Relaxed structures from a DFT study of a Si dangling bond (backed by three Si) near the interface of La-doped HfO2/SiO2 on Si(001)

They can include metastable forms and reference structures, such as a clean host or a free molecule. Learned potentials proposed many of the starting structures, and made any amorphous part.

A periodic cell (H3Hf29La4O128Si122, charge -1), relaxed in r2SCAN:
286
Lattice="10.8885 0 0 0 10.8885 0 -0.2157 0.2866 38.3443" pbc="T T T"
Si 7.365 1.495 0.132
Si 6.43 6.601 0.326
Si 3.565 9.477 0.303
Si 1.65 7.014 0.446
Si 9.261 3.969 0.46
Si 4.305 4.346 0.515
Si 9.968 10.04 0.498
Si 0.703 0.962 0.611
Si 5.539 2.621 1.492
Si 5.325 8.323 1.525
Si 8.02 5.507 1.699
Si -0.002 8.207 1.651
Si 2.509 0.036 1.784
Si 8.258 0.087 1.785
Si 10.764 2.782 1.816
Si 2.778 5.525 1.847
Si 4.045 1.419 2.939
Si 6.73 4.057 3.035
Si 9.447 6.879 2.987
Si 6.736 9.6 2.957
Si 1.319 4.149 3.078
Si 4.083 6.982 3.106
Si 9.443 1.486 3.24
Si 1.259 9.532 3.171
Si 5.369 0.059 4.351
Si 2.702 2.77 4.382
Si 5.402 5.501 4.387
Si 10.807 5.524 4.389
Si 8.088 8.236 4.358
Si 10.816 0.058 4.495
Si 8.052 2.818 4.524
Si 2.668 8.231 4.5
Si 1.337 1.423 5.793
Si 6.685 1.408 5.798
Si 4.015 4.161 5.755
Si 9.466 4.184 5.802
Si 1.276 6.854 5.797
Si 6.77 6.854 5.759
Si 4.039 9.617 5.793
Si 9.425 9.579 5.781
Si 5.343 2.797 7.146
Si 10.829 2.796 7.13
Si 2.643 5.487 7.136
Si 5.392 8.221 7.121
Si 10.807 8.24 7.141
Si 8.077 10.938 7.136
Si 2.681 0.068 7.171
Si 8.115 5.53 7.17
Si 4.002 1.447 8.537
Si 9.447 1.422 8.48
Si 1.289 4.143 8.511
Si 6.731 4.145 8.502
Si 4.012 6.863 8.482
Si 9.468 6.896 8.524
Si 1.294 9.59 8.513
Si 6.734 9.587 8.503
Si 5.396 0.084 9.858
Si 10.831 0.1 9.856
Si 2.609 2.774 9.891
Si 8.065 2.754 9.859
Si -0.054 5.53 9.857
Si 5.362 5.505 9.861
Si 2.657 8.207 9.867
Si 8.094 8.246 9.871
Si 9.468 4.124 11.144
Si 3.988 4.13 11.214
Si 6.732 6.871 11.216
Si 4.027 9.613 11.179
Si 9.452 9.644 11.192
Si 1.264 1.439 11.299
Si 6.702 1.428 11.301
Si 1.312 6.845 11.269
Si 8.092 5.425 12.487
Si -0.06 8.303 12.524
Si 5.379 8.276 12.546
Si 8.145 0.099 12.627
Si 10.746 2.828 12.625
Si 2.651 5.415 12.641
Si 2.68 10.931 12.583
Si 5.245 2.764 12.651
Si 9.477 6.827 13.742
Si 6.692 4.136 13.9
Si 4.027 6.885 13.872
Si 6.76 9.612 13.947
Si 1.239 9.699 13.931
Si 3.864 1.413 14.115
Si 9.483 1.453 14.052
Si 1.284 4.037 14.083
Si 0.218 5.844 15.119
Si 7.92 7.901 15.081
Si 2.443 8.07 15.123
Si 5.617 5.776 15.189
Si 5.6 0.299 15.276
Si 7.781 2.588 15.299
Si 0.217 0.375 15.357
Si 1.885 2.096 15.423
O 1.335 6.951 15.586
O 6.781 6.863 15.658
O 6.682 1.441 15.762
H 5.019 5.207 16.425
O 8.852 8.345 16.359
O 3.155 8.573 16.523
O 10.426 5.443 16.553
O 5.043 10.461 16.643
O 8.203 3.404 16.669
O 2.033 2.366 17.099
Si 3.786 9.777 17.375
O 2.658 10.835 17.748
Si 8.882 8.307 17.95
Si 10.483 5.626 18.131
Si 8.116 3.956 18.175
Si 1.896 1.26 18.298
O 7.216 5.301 18.346
O 7.403 7.974 18.514
O 9.403 9.732 18.452
O 9.852 7.099 18.575
O 0.36 0.823 18.66
O 9.591 4.406 18.71
O 1.078 5.592 18.772
O 4.314 9.175 18.804
O 7.475 2.802 19.091
O 5.164 6.686 19.078
Si 6.788 6.619 19.181
Si 10.273 10.682 19.429
O 2.565 1.704 19.716
Si 4.25 7.838 19.738
O 5.678 0.982 19.878
O 2.77 7.224 20.006
O 3.171 4.657 20.134
Si 2.016 5.782 20.069
Si 6.516 2.288 20.27
O 0.265 9.57 20.281
O 9.312 0.578 20.435
O 5.549 3.577 20.672
O 7.247 6.655 20.735
O 2.812 9.905 20.885
O 5.051 8.445 21.035
Hf 4.704 10.58 21.03
O 0.567 3.11 21.256
Si 4.228 4.3 21.306
O 1.032 5.686 21.385
La 9.898 7.412 21.45
Si 1.353 9.8 21.502
Hf 2.106 1.958 21.634
O 7.397 2.101 21.625
O 9.466 4.998 21.608
O 8.417 9.167 21.628
Si 0.037 4.432 21.974
Hf 8.289 0.276 22.088
O 4.86 5.578 22.07
O 1.02 0.335 22.246
O 3.905 0.927 22.323
Hf 6.739 8.281 22.308
O 6.262 10.389 22.343
O 3.429 3.41 22.389
La 7.288 4.59 22.472
O 1.033 8.589 22.477
O 7.772 6.791 23.147
O 9.539 0.559 23.533
O 0.061 4.184 23.56
O 10.182 7.381 23.731
O 2.584 6.842 23.752
O 5.252 8.128 23.83
Hf 4.433 6.373 23.916
O 1.948 1.973 23.958
O 5.786 2.542 24.07
Hf 3.982 1.761 24.184
O 7.538 9.103 24.325
Hf 0.402 0.806 24.45
O 6.14 5.136 24.446
Hf 1.075 7.91 24.483
Hf 8.61 7.455 24.946
O 1.313 9.98 24.995
O 4.132 10.823 25.038
Hf 5.851 9.729 25.251
Hf 10.719 4.311 25.514
O 0.742 6.085 25.499
O 8.967 5.457 25.551
O 10.397 2.166 25.698
Hf 5.989 3.649 25.771
O 4.165 5.884 25.864
O 4.197 2.663 26.178
O 9.876 8.449 26.182
O 2.225 7.97 26.312
O 7.702 2.947 26.392
O 4.813 8.668 26.572
Hf 2.786 9.887 26.588
O 6.686 10.882 26.628
O 1.532 4.029 26.788
Hf 2.311 5.967 26.779
O 7.434 7.39 26.795
O 1.818 0.814 27.012
O 6.321 5.031 27.33
Hf 5.406 6.855 27.34
Hf 9.186 1.988 27.415
O 9.885 4.101 27.523
Hf 8.307 5.458 27.534
O 9.725 10.916 27.667
Hf 3.257 1.97 27.876
Hf 9.071 8.791 27.963
O 4.132 10.884 27.952
O 3.799 5.983 28.299
O 1.104 6.143 28.42
Hf 6.202 0.328 28.521
O 1.846 9.507 28.47
O 9.255 6.822 28.657
O -0.112 2.156 28.776
Hf 0.705 4.057 28.785
O 7.66 1.773 28.933
O 7.474 9.59 29.007
Hf 0.47 11.078 28.999
O 5.091 2.113 29.064
O 2.549 3.388 29.154
O 5.826 7.207 29.284
O 8.044 4.661 29.425
O 10.451 9.172 29.408
O 2.365 0.92 29.646
Hf 1.233 7.723 29.729
O 3.294 8.007 29.909
Hf 3.32 10.025 30.02
Hf 6.754 3.275 30.14
Hf 4.186 6.15 30.244
O 5.326 10.212 30.155
O 5.152 4.406 30.525
O -0.014 4.641 30.648
Hf 6.519 8.608 30.622
O 2.222 5.782 30.839
Hf 9.126 5.893 30.815
O 8.172 7.633 30.886
O -0.14 7.16 31.007
O -0.007 0.519 31.056
La 3.639 2.328 31.184
O 1.536 9.21 31.248
O 6.151 1.986 31.658
O 1.225 2.9 31.732
O 7.915 4.219 31.826
Si 1.387 4.671 31.791
O 5.203 7.392 31.754
La 9.847 9.032 31.908
O 3.423 10.842 31.911
Si 0.108 1.747 32.108
O 9.482 2.263 32.247
O 7.296 9.589 32.445
O 3.005 4.293 32.539
O 9.282 6.468 32.899
Si 8.553 3.329 33.031
O 0.731 5.245 33.144
Hf 2.345 9.645 33.096
Si 6.082 1.943 33.283
Si 4.709 7.403 33.316
O 3.174 7.883 33.364
O 0.579 1.269 33.614
O 4.874 3.014 33.631
O 5.814 0.439 33.814
Si 4.03 4.434 33.786
Si 10.193 5.567 33.849
O 4.873 5.831 33.756
O 7.447 2.524 33.897
O 0.336 9.683 33.873
Si 6.535 9.845 33.863
O 9.429 4.149 34.09
O 5.57 8.54 34.096
O 3.109 10.628 34.648
Si 0.084 11.063 34.74
O 9.465 0.536 35.218
O 3.29 4.443 35.193
O 7.455 9.873 35.208
O 10.513 6.163 35.31
Si 2.648 0.401 36.019
O 2.779 2.019 36.004
O 1.024 11.01 36.056
Si 8.296 10.824 36.216
Si 2.525 3.577 36.309
O 0.978 4.065 36.311
Si 0.112 5.405 36.651
O 7.297 0.982 36.999
O 9.101 9.974 37.345
O 3.486 10.653 37.263
H 6.849 7.409 37.431
O 9.714 4.979 37.511
O 0.977 6.489 37.46
H 0.852 1.796 37.639
O 3.173 3.929 37.724
O 8.039 3.119 38.191
O 5.101 5.75 38.195
O 2.423 8.479 38.223

A periodic cell (H3Hf29La4O128Si122, net moment 1 μB), relaxed in r2SCAN:
286
Lattice="10.8885 0 0 0 10.8885 0 -0.2157 0.2866 38.3443" pbc="T T T"
Si 7.35 1.494 0.143
Si 6.429 6.598 0.323
Si 3.56 9.475 0.286
Si 9.254 3.966 0.462
Si 4.297 4.346 0.509
Si 1.646 7.009 0.453
Si 9.949 10.033 0.493
Si 0.689 0.956 0.603
Si 5.529 2.621 1.491
Si 5.322 8.322 1.518
Si -0.009 8.204 1.648
Si 8.015 5.503 1.702
Si 2.503 0.033 1.77
Si 8.252 0.086 1.792
Si 10.759 2.776 1.816
Si 2.777 5.521 1.853
Si 4.038 1.411 2.934
Si 6.726 4.051 3.035
Si 9.446 6.873 2.986
Si 6.733 9.592 2.957
Si 1.318 4.14 3.077
Si 4.086 6.978 3.104
Si 9.444 1.479 3.244
Si 1.258 9.528 3.165
Si 5.367 0.053 4.346
Si 2.701 2.762 4.382
Si 5.402 5.496 4.387
Si 10.808 5.516 4.386
Si 8.087 8.228 4.357
Si 10.817 0.05 4.497
Si 8.051 2.812 4.522
Si 2.668 8.226 4.494
Si 1.34 1.414 5.794
Si 6.686 1.4 5.794
Si 4.017 4.153 5.754
Si 9.468 4.176 5.799
Si 1.28 6.846 5.792
Si 6.773 6.846 5.759
Si 4.041 9.609 5.788
Si 9.425 9.568 5.782
Si 5.349 2.789 7.143
Si 10.832 2.789 7.127
Si 2.647 5.482 7.133
Si 5.395 8.214 7.117
Si 10.811 8.227 7.139
Si 8.077 10.93 7.133
Si 2.686 0.059 7.169
Si 8.12 5.521 7.168
Si 4.01 1.437 8.532
Si 9.452 1.412 8.475
Si 1.295 4.135 8.506
Si 6.739 4.137 8.499
Si 4.02 6.854 8.48
Si 9.474 6.883 8.525
Si 1.301 9.578 8.509
Si 6.736 9.577 8.503
Si -0.05 0.088 9.848
Si 5.399 0.075 9.859
Si 8.073 2.743 9.856
Si 2.622 2.77 9.882
Si -0.046 5.513 9.86
Si 5.375 5.5 9.858
Si 2.664 8.197 9.864
Si 8.099 8.234 9.869
Si 9.471 4.11 11.15
Si 4.003 4.121 11.205
Si 6.745 6.861 11.221
Si 4.037 9.596 11.181
Si 9.461 9.632 11.185
Si 1.277 1.429 11.283
Si 6.71 1.419 11.296
Si 1.323 6.832 11.264
Si 8.104 5.415 12.498
Si -0.07 8.272 12.515
Si 5.268 2.768 12.646
Si 10.776 2.822 12.621
Si 2.677 5.412 12.631
Si 5.396 8.268 12.554
Si 2.703 10.939 12.576
Si 8.14 10.961 12.618
Si 9.488 6.808 13.763
Si 6.699 4.137 13.914
Si 4.056 6.864 13.873
Si 1.296 9.619 13.898
Si 9.422 1.488 14.031
Si 6.774 9.598 13.963
Si 3.916 1.403 14.108
Si 1.303 4.054 14.074
Si 0.355 0.5 15.076
Si 0.231 5.835 15.147
Si 7.941 7.895 15.104
Si 2.491 8.029 15.142
Si 5.635 5.772 15.214
Si 5.627 0.283 15.3
Si 7.766 2.61 15.339
Si 2.01 2.18 15.425
O 1.355 6.941 15.592
O 6.798 6.86 15.672
O 6.697 1.437 15.783
H 5.029 5.203 16.445
O 8.886 8.351 16.363
O 3.196 8.554 16.52
O 10.467 5.423 16.579
O 8.22 3.415 16.689
O 5.065 10.449 16.655
O 2.062 2.36 17.093
Si 3.808 9.76 17.39
O 2.656 10.822 17.685
Si 8.902 8.302 17.963
Si 8.137 3.957 18.209
Si 10.515 5.62 18.163
Si 1.907 1.237 18.292
O 7.236 5.299 18.364
O 0.349 0.796 18.529
O 7.418 7.966 18.498
O 9.42 9.731 18.451
O 9.876 7.095 18.573
O 9.619 4.396 18.723
O 1.108 5.592 18.804
O 4.324 9.158 18.804
O 7.506 2.787 19.102
O 5.186 6.688 19.099
Si 6.808 6.621 19.201
Si 10.315 10.679 19.416
O 2.542 1.656 19.715
Si 4.276 7.841 19.773
O 5.718 0.971 19.889
O 2.802 7.211 20.043
Si 2.05 5.768 20.109
O 3.21 4.646 20.152
O 0.353 9.583 20.224
Si 6.559 2.271 20.297
O 9.398 0.585 20.449
O 5.588 3.553 20.695
O 7.291 6.67 20.74
O 2.892 9.864 20.896
O 5.115 8.451 21.041
Hf 4.764 10.586 21.077
O 0.582 3.093 21.247
Si 4.269 4.284 21.327
O 1.059 5.655 21.416
La 9.934 7.401 21.473
Si 1.415 9.777 21.479
O 7.459 2.087 21.639
O 9.485 4.995 21.569
O 8.479 9.18 21.635
Hf 2.118 1.947 21.661
Si 0.038 4.404 21.972
Hf 8.383 0.279 22.123
O 4.923 5.556 22.081
O 1.083 0.299 22.234
O 3.938 0.942 22.327
Hf 6.798 8.293 22.324
O 3.451 3.41 22.405
O 1.066 8.543 22.417
O 6.331 10.402 22.369
La 7.334 4.585 22.503
O 7.836 6.8 23.146
O 9.636 0.556 23.567
O -0.008 4.134 23.555
O 2.654 6.825 23.672
O 10.222 7.405 23.755
O 5.302 8.131 23.829
O 1.961 1.982 23.928
Hf 4.494 6.37 23.917
O 5.793 2.589 24.064
Hf 4.005 1.776 24.201
O 7.579 9.113 24.335
Hf 1.157 7.863 24.432
Hf 0.483 0.801 24.549
O 6.211 5.172 24.47
O 1.363 9.908 24.939
Hf 8.649 7.472 24.97
O 4.179 10.821 25.003
Hf 5.876 9.731 25.253
O 0.812 6.025 25.43
Hf 10.72 4.288 25.52
O 9.004 5.478 25.573
O 10.389 2.157 25.736
Hf 5.995 3.68 25.781
O 4.18 5.855 25.852
O 4.212 2.686 26.17
O 9.861 8.461 26.239
O 2.249 7.928 26.294
O 7.704 2.976 26.403
O 4.814 8.673 26.562
Hf 2.782 9.871 26.555
O 6.678 10.898 26.64
O 1.894 0.872 26.71
O 1.534 3.989 26.802
Hf 2.322 5.932 26.78
O 7.433 7.399 26.815
Hf 5.399 6.862 27.345
Hf 9.166 1.982 27.433
O 6.322 5.042 27.354
O 9.883 4.093 27.531
Hf 8.308 5.456 27.54
O 9.689 10.909 27.724
Hf 3.19 1.984 27.812
O 4.073 10.894 27.938
Hf 9.015 8.793 27.99
O 3.8 5.955 28.287
O 1.081 6.133 28.399
O 1.731 9.561 28.407
Hf 6.154 0.348 28.522
O 9.241 6.814 28.687
O -0.14 2.14 28.8
Hf 0.678 4.055 28.802
O 7.619 1.781 28.939
O 5.044 2.128 29.043
O 7.42 9.608 29.022
O 2.52 3.386 29.148
Hf 0.359 11.058 29.143
O 5.781 7.232 29.286
O 8.038 4.647 29.426
O 10.356 9.162 29.481
O 2.275 0.922 29.57
Hf 1.154 7.733 29.695
O 3.217 8.016 29.811
Hf 3.254 10.036 29.965
Hf 6.707 3.293 30.127
O 5.26 10.22 30.14
Hf 4.134 6.172 30.235
O 5.111 4.434 30.517
Hf 6.47 8.631 30.624
O -0.049 4.641 30.651
O 2.178 5.795 30.834
Hf 9.088 5.894 30.81
O 8.107 7.618 30.896
O -0.167 7.149 31.02
La 3.592 2.347 31.141
O -0.078 0.528 31.154
O 1.503 9.248 31.188
O 6.114 2.007 31.645
O 1.189 2.905 31.738
O 5.116 7.438 31.739
O 7.864 4.269 31.838
Si 1.347 4.685 31.795
O 3.358 10.888 31.858
La 9.773 8.972 31.981
Si 0.062 1.788 32.168
O 9.45 2.335 32.283
O 2.955 4.309 32.533
O 7.251 9.598 32.45
O 9.264 6.539 32.928
Si 8.492 3.385 33.051
O 0.674 5.239 33.149
Hf 2.296 9.693 33.055
Si 6.037 1.967 33.27
Si 4.636 7.437 33.305
O 3.103 7.926 33.349
O 4.83 3.038 33.612
O 0.538 1.327 33.674
O 4.805 5.865 33.742
O 5.773 0.462 33.803
Si 3.984 4.454 33.773
O 7.393 2.554 33.899
Si 10.154 5.605 33.867
O 0.307 9.723 33.867
Si 6.482 9.864 33.863
O 9.341 4.218 34.124
O 5.507 8.567 34.09
O 3.071 10.655 34.617
Si 0.055 11.085 34.763
O 9.434 0.537 35.247
O 3.258 4.449 35.188
O 7.407 9.887 35.208
O 10.511 6.186 35.327
Si 2.63 0.402 36.007
O 2.764 2.019 36.019
O 1.007 11.005 36.072
Si 8.257 10.819 36.225
Si 2.506 3.579 36.307
O 0.956 4.059 36.32
Si 0.101 5.405 36.656
O 7.263 0.977 37.018
O 3.477 10.637 37.24
H 6.853 7.405 37.432
O 9.056 9.96 37.355
O 9.699 4.982 37.516
O 0.973 6.473 37.479
H 0.834 1.8 37.636
O 3.16 3.938 37.721
O 8.029 3.113 38.203
O 5.099 5.748 38.198
O 2.421 8.469 38.229

A periodic cell (H3Hf29La4O128Si122, charge +1), relaxed in r2SCAN:
286
Lattice="10.8885 0 0 0 10.8885 0 -0.2157 0.2866 38.3443" pbc="T T T"
Si 7.35 1.484 0.14
Si 6.431 6.588 0.316
Si 3.56 9.468 0.276
Si 1.648 6.996 0.448
Si 9.257 3.957 0.461
Si 4.294 4.335 0.501
Si 9.946 10.023 0.483
Si 0.689 0.946 0.595
Si 5.53 2.611 1.487
Si 5.324 8.312 1.514
Si -0.009 8.196 1.643
Si 8.015 5.494 1.7
Si 2.501 0.024 1.767
Si 8.254 0.076 1.793
Si 10.763 2.763 1.817
Si 2.779 5.51 1.854
Si 4.041 1.399 2.928
Si 6.728 4.038 3.029
Si 9.449 6.86 2.981
Si 6.738 9.579 2.952
Si 1.324 4.127 3.075
Si 4.091 6.967 3.099
Si 9.45 1.464 3.243
Si 1.26 9.515 3.159
Si 5.371 0.041 4.34
Si 2.708 2.748 4.381
Si 5.407 5.483 4.385
Si 10.813 5.505 4.382
Si 8.093 8.215 4.354
Si 10.822 0.033 4.5
Si 8.056 2.8 4.518
Si 2.672 8.215 4.489
Si 1.346 1.4 5.79
Si 6.693 1.385 5.787
Si 4.024 4.139 5.753
Si 9.474 4.162 5.793
Si 1.288 6.833 5.787
Si 6.778 6.833 5.755
Si 9.432 9.546 5.785
Si 4.047 9.596 5.78
Si 5.362 2.774 7.142
Si 10.838 2.775 7.122
Si 2.655 5.47 7.13
Si 5.399 8.2 7.112
Si 10.819 8.204 7.146
Si 8.082 10.914 7.128
Si 8.129 5.507 7.163
Si 2.693 10.933 7.163
Si 4.016 1.424 8.524
Si 9.457 1.397 8.466
Si 1.299 4.125 8.498
Si 6.748 4.13 8.496
Si 4.025 6.843 8.477
Si 9.476 6.856 8.533
Si 1.31 9.566 8.504
Si 6.738 9.563 8.498
Si -0.046 0.075 9.842
Si 8.081 2.722 9.855
Si 2.636 2.769 9.867
Si -0.042 5.478 9.877
Si 5.386 5.492 9.855
Si 2.666 8.182 9.861
Si 8.101 8.219 9.866
Si 5.402 10.951 9.853
Si 4.017 4.112 11.199
Si 9.475 4.063 11.173
Si 6.765 6.836 11.223
Si 4.058 9.566 11.176
Si 9.466 9.618 11.176
Si 1.308 1.409 11.258
Si 6.711 1.408 11.286
Si 1.327 6.818 11.26
Si 8.116 5.391 12.514
Si 10.805 8.245 12.505
Si 5.28 2.763 12.641
Si 2.695 5.414 12.619
Si 5.419 8.251 12.557
Si 2.74 10.942 12.552
Si 8.131 10.936 12.605
Si -0.055 2.775 12.66
Si 9.474 6.803 13.777
Si 6.674 4.153 13.922
Si 4.052 6.873 13.865
Si 1.29 9.619 13.853
Si 9.334 1.497 14.042
Si 6.771 9.598 13.974
Si 3.932 1.404 14.102
Si 1.323 4.092 14.081
Si 0.417 0.634 14.818
Si 7.937 7.9 15.121
Si 2.497 8.044 15.139
Si 5.613 5.79 15.233
Si 0.221 5.854 15.164
Si 5.628 0.284 15.317
Si 2.07 2.254 15.425
Si 7.722 2.652 15.374
O 1.339 6.983 15.567
O 6.787 6.868 15.675
O 6.686 1.45 15.796
O 8.895 8.348 16.365
H 5.012 5.214 16.461
O 3.208 8.569 16.496
O 10.496 5.423 16.597
O 8.214 3.441 16.7
O 5.073 10.449 16.664
O 2.048 2.358 17.078
Si 3.809 9.764 17.398
O 2.648 10.831 17.637
Si 8.897 8.3 17.975
Si 8.131 3.969 18.237
Si 10.523 5.622 18.188
Si 1.891 1.227 18.286
O 7.229 5.306 18.374
O 9.41 9.733 18.45
O 0.329 0.779 18.455
O 7.407 7.964 18.481
O 9.874 7.096 18.574
O 9.621 4.395 18.726
O 1.113 5.595 18.826
O 4.309 9.145 18.795
O 7.5 2.783 19.1
O 5.179 6.696 19.111
Si 6.8 6.632 19.216
Si 10.322 10.679 19.407
O 2.512 1.643 19.704
Si 4.271 7.85 19.797
O 5.722 0.972 19.896
Si 2.054 5.767 20.141
O 2.802 7.212 20.067
O 3.218 4.649 20.168
O 0.388 9.593 20.186
Si 6.564 2.27 20.312
O 9.427 0.596 20.446
O 5.592 3.549 20.706
O 7.3 6.688 20.743
O 2.92 9.85 20.894
O 5.136 8.465 21.042
Hf 4.782 10.599 21.11
O 0.578 3.094 21.241
Si 4.278 4.284 21.346
O 1.057 5.648 21.438
O 9.479 4.995 21.546
La 9.937 7.399 21.497
Si 1.434 9.773 21.462
O 7.477 2.087 21.641
O 8.495 9.194 21.63
Hf 2.111 1.95 21.673
Si 0.021 4.396 21.974
Hf 8.414 0.285 22.132
O 4.945 5.552 22.095
O 1.097 0.292 22.211
O 3.936 0.957 22.331
Hf 6.817 8.306 22.337
O 3.448 3.416 22.418
O 1.068 8.54 22.393
O 6.353 10.418 22.385
La 7.347 4.582 22.537
O 7.864 6.811 23.142
O 9.663 0.558 23.577
O -0.06 4.116 23.552
O 2.681 6.84 23.639
O 10.237 7.42 23.769
O 5.317 8.141 23.827
O 1.953 1.987 23.918
Hf 4.512 6.379 23.924
O 5.78 2.631 24.058
Hf 4.003 1.797 24.213
O 7.589 9.122 24.336
Hf 1.184 7.856 24.417
O 6.242 5.202 24.491
Hf 0.499 0.804 24.589
O 1.382 9.897 24.926
Hf 8.66 7.486 24.983
O 4.195 10.836 24.995
Hf 5.883 9.741 25.257
O 0.846 6.002 25.395
Hf 10.717 4.288 25.525
O 9.018 5.497 25.587
O 10.384 2.161 25.751
Hf 5.989 3.705 25.794
O 4.182 5.842 25.849
O 4.209 2.695 26.173
O 2.253 7.917 26.288
O 9.857 8.476 26.255
O 7.696 2.988 26.401
O 4.807 8.678 26.554
Hf 2.78 9.866 26.552
O 6.68 10.903 26.648
O 1.897 0.879 26.663
O 1.529 3.98 26.81
Hf 2.322 5.921 26.784
O 7.43 7.412 26.82
Hf 5.396 6.872 27.35
Hf 9.152 1.988 27.442
O 6.322 5.054 27.367
O 9.877 4.098 27.535
Hf 8.308 5.467 27.548
O 9.677 10.917 27.735
Hf 3.173 1.99 27.806
O 4.059 10.9 27.932
Hf 9.001 8.806 27.999
O 3.799 5.955 28.285
O 1.072 6.133 28.393
O 1.711 9.57 28.394
Hf 6.14 0.358 28.526
O 9.239 6.824 28.695
O -0.152 2.143 28.809
Hf 0.667 4.057 28.811
O 7.604 1.792 28.942
O 5.027 2.135 29.04
O 7.409 9.622 29.033
O 2.511 3.39 29.151
Hf 0.341 11.061 29.16
O 5.769 7.245 29.287
O 8.036 4.654 29.432
O 10.341 9.169 29.492
O 2.258 0.926 29.558
Hf 1.135 7.736 29.688
O 3.198 8.019 29.797
Hf 3.239 10.039 29.956
Hf 6.698 3.305 30.132
O 5.242 10.226 30.138
Hf 4.122 6.179 30.234
O 5.101 4.442 30.52
Hf 6.458 8.641 30.627
O -0.06 4.646 30.658
O 2.168 5.796 30.833
Hf 9.079 5.902 30.816
O 8.093 7.622 30.901
O -0.174 7.154 31.026
La 3.582 2.353 31.137
O -0.088 0.533 31.171
O 1.493 9.256 31.177
O 6.106 2.014 31.647
O 1.181 2.911 31.742
O 5.1 7.447 31.738
O 7.852 4.278 31.844
Si 1.338 4.69 31.799
O 3.344 10.895 31.852
La 9.757 8.976 31.985
Si 0.054 1.797 32.178
O 9.443 2.347 32.294
O 2.944 4.316 32.539
O 7.238 9.605 32.452
O 9.255 6.553 32.936
Hf 2.283 9.697 33.044
Si 8.481 3.394 33.058
O 0.662 5.241 33.154
Si 6.027 1.973 33.271
Si 4.622 7.444 33.304
O 3.088 7.931 33.347
O 4.822 3.045 33.614
O 0.531 1.339 33.687
O 4.795 5.874 33.745
O 5.763 0.469 33.809
Si 3.978 4.46 33.773
O 7.383 2.558 33.904
Si 10.143 5.613 33.87
O 0.299 9.731 33.868
Si 6.467 9.869 33.862
O 9.324 4.231 34.133
O 5.491 8.574 34.092
O 3.067 10.65 34.613
Si 0.052 11.088 34.766
O 3.258 4.453 35.195
O 7.397 9.886 35.208
O 9.432 0.537 35.261
O 10.507 6.187 35.334
Si 2.627 0.397 35.998
O 2.766 2.014 36.022
O 1.004 11.004 36.077
Si 8.25 10.812 36.221
Si 2.504 3.573 36.301
O 0.952 4.048 36.32
Si 0.101 5.396 36.65
O 7.258 0.968 37.026
O 3.474 10.632 37.239
H 6.857 7.395 37.427
O 9.044 9.949 37.357
O 9.704 4.977 37.524
O 0.98 6.455 37.482
H 0.839 1.801 37.635
O 3.15 3.927 37.726
O 8.031 3.103 38.213
O 5.099 5.739 38.2
O 2.425 8.457 38.235
